Relaxed structures: In0.5Ga0.5P/In0.375Al0.625As on GaAs(001)

Each layer is strained to the substrate's lattice, and an alloy is one quasirandom cell.

A superlattice of the two layers (Al15As24Ga12In21P24), relaxed in r2SCAN:
96
Lattice="7.9917 0 0 0 7.9917 0 0 0 34.9593" pbc="T T T"
Ga 4.006 4.054 0.633
Ga 7.969 4.064 0.609
Ga 4.013 7.924 0.631
In 7.97 7.92 0.649
P 1.988 4.035 1.891
P 5.99 4.111 1.971
P 2.112 7.967 2.007
P 5.875 7.871 2.087
In 5.958 2.032 3.449
In 2.04 2.043 3.45
In 2.03 5.96 3.512
Ga 5.95 5.951 3.464
P 7.867 5.991 4.833
P 0.002 1.992 4.926
P 4 2.111 5.048
P 4.113 5.885 4.955
Ga 4.04 4.029 6.417
In 7.954 4.024 6.41
In 4.033 7.965 6.414
In 7.944 7.955 6.413
P 2.107 4.102 7.775
P 5.888 3.996 7.894
P 1.993 7.881 7.891
P 5.989 0.007 8.01
In 2.032 2.03 9.245
Ga 2.037 5.954 9.236
Ga 5.954 2.035 9.265
Ga 5.962 5.963 9.25
P 0.002 5.882 10.505
P 7.883 2.112 10.609
P 4 5.993 10.616
P 4.101 1.99 10.721
Ga 4.025 4.022 11.967
Ga 7.95 4.031 11.972
Ga 4.037 7.956 12
In 7.958 7.962 11.959
P 2.003 3.988 13.217
P 2.093 0.013 13.324
P 5.974 4.097 13.341
P 5.907 7.887 13.448
In 2.036 2.036 14.825
In 5.961 2.029 14.829
In 2.027 5.962 14.783
Ga 5.956 5.958 14.809
P 7.895 5.902 16.165
P 0.003 2.087 16.323
P 4.086 5.974 16.276
P 3.999 2.004 16.434
Al 7.971 4.047 17.626
Al 4.017 7.938 17.643
Al 4.016 4.039 17.663
In 7.972 7.938 17.681
As 1.991 4.127 19.032
As 6.001 4.102 19.077
As 2.118 7.874 19.153
As 5.872 7.89 19.198
In 2.037 2.04 20.591
In 5.96 2.037 20.645
Al 2.03 5.959 20.643
Al 5.964 5.956 20.657
As 0.005 5.986 22.012
As 3.993 5.875 22.126
As 0.018 1.992 22.184
As 3.982 2.102 22.297
In 0.006 4.034 23.741
Al 3.994 4.03 23.734
In 0.006 7.941 23.736
In 3.994 7.946 23.728
As 2.111 4.013 25.273
As 5.884 4.011 25.268
As 2.001 7.984 25.385
As 5.994 7.985 25.38
Al 2.032 2.033 26.726
Al 5.962 2.033 26.725
Al 2.032 5.967 26.727
Al 5.962 5.967 26.726
As 0.002 2.114 28.098
As 0.003 5.876 28.064
As 3.997 1.995 28.213
As 3.995 6.001 28.179
Al 0.005 4.019 29.621
Al 3.993 4.02 29.605
In 0.006 7.971 29.594
Al 3.992 7.971 29.633
As 2.012 4.08 31.029
As 5.983 4.093 31.011
As 2.089 7.912 31.142
As 5.904 7.902 31.123
In 2.035 2.035 32.643
In 5.962 2.036 32.593
Al 2.028 5.96 32.587
Al 5.964 5.961 32.581
As 7.989 5.906 33.955
As 3.999 5.977 34.063
As 7.97 2.084 34.194
As 4.025 2 34.296
